Relaxed crystal structures

CeY3S6 (P21/m), relaxed in r2SCAN:
{"group": "P2_1/m", "cell": {"a": 11.098, "b": 4.008, "c": 11.361, "beta": 108.73}, "sites": [["Ce", "2e", 0.0487, 0.25, 0.1936], ["Y", "2e", 0.1611, 0.25, 0.5865], ["Y", "2e", 0.4408, 0.25, 0.3328], ["Y", "2e", 0.6797, 0.25, 0.0017], ["S", "2e", 0.1177, 0.25, 0.9627], ["S", "2e", 0.395, 0.25, 0.5589], ["S", "2e", 0.4775, 0.25, 0.1114], ["S", "2e", 0.7347, 0.25, 0.7721], ["S", "2e", 0.8046, 0.25, 0.2511], ["S", "2e", 0.9178, 0.25, 0.5935]]}

Y(OH)3 (P63/m), relaxed in r2SCAN:
{"group": "P6_3/m", "cell": {"a": 6.281, "c": 3.531}, "sites": [["Y", "2c", "1/3", "2/3", 0.25], ["O", "6h", 0.396, 0.3113, 0.25], ["H", "6h", 0.2768, 0.1386, 0.25]]}

NaHS (P21/m), relaxed in r2SCAN:
{"group": "P2_1/m", "cell": {"a": 6.531, "b": 4.45, "c": 3.911, "beta": 116.32}, "sites": [["Na", "2e", 0.7675, 0.25, 0.5295], ["S", "2e", 0.2512, 0.25, 0.0072], ["H", "2e", 0.3957, 0.25, 0.8465]]}

NaY5S8 (I-4), relaxed in r2SCAN:
{"group": "I-4", "cell": {"a": 8.363, "c": 8.331}, "sites": [["Na", "2a", 0, 0, 0], ["Y", "2d", 0, 0.5, 0.75], ["Y", "8g", 0.3668, 0.7547, 0.8719], ["S", "8g", 0.0689, 0.8142, 0.6851], ["S", "8g", 0.9272, 0.3236, 0.0551]]}

CsYZnS3 (Cmcm), relaxed in r2SCAN:
{"group": "Cmcm", "cell": {"a": 4.013, "b": 15.499, "c": 10.59}, "sites": [["Cs", "4c", 0, 0.7396, 0.25], ["Y", "4a", 0, 0, 0], ["Zn", "4c", 0, 0.4603, 0.25], ["S", "8f", 0, 0.3864, 0.0616], ["S", "4c", 0, 0.0499, 0.25]]}

NaCaYS3 (Imm2), relaxed in r2SCAN:
{"group": "Imm2", "cell": {"a": 3.987, "b": 5.585, "c": 12.142}, "sites": [["Y", "2a", 0, 0, 0], ["Ca", "2a", 0, 0, 0.328], ["Na", "2a", 0, 0, 0.664], ["S", "2b", 0, 0.5, 0.9904], ["S", "2b", 0, 0.5, 0.3454], ["S", "2b", 0, 0.5, 0.6576]]}

LiYS2 (R-3m), relaxed in r2SCAN:
{"group": "R-3m", "cell": {"a": 3.909, "c": 18.524}, "sites": [["Li", "3a", 0, 0, 0], ["Y", "3b", 0, 0, 0.5], ["S", "6c", 0, 0, 0.2499]]}
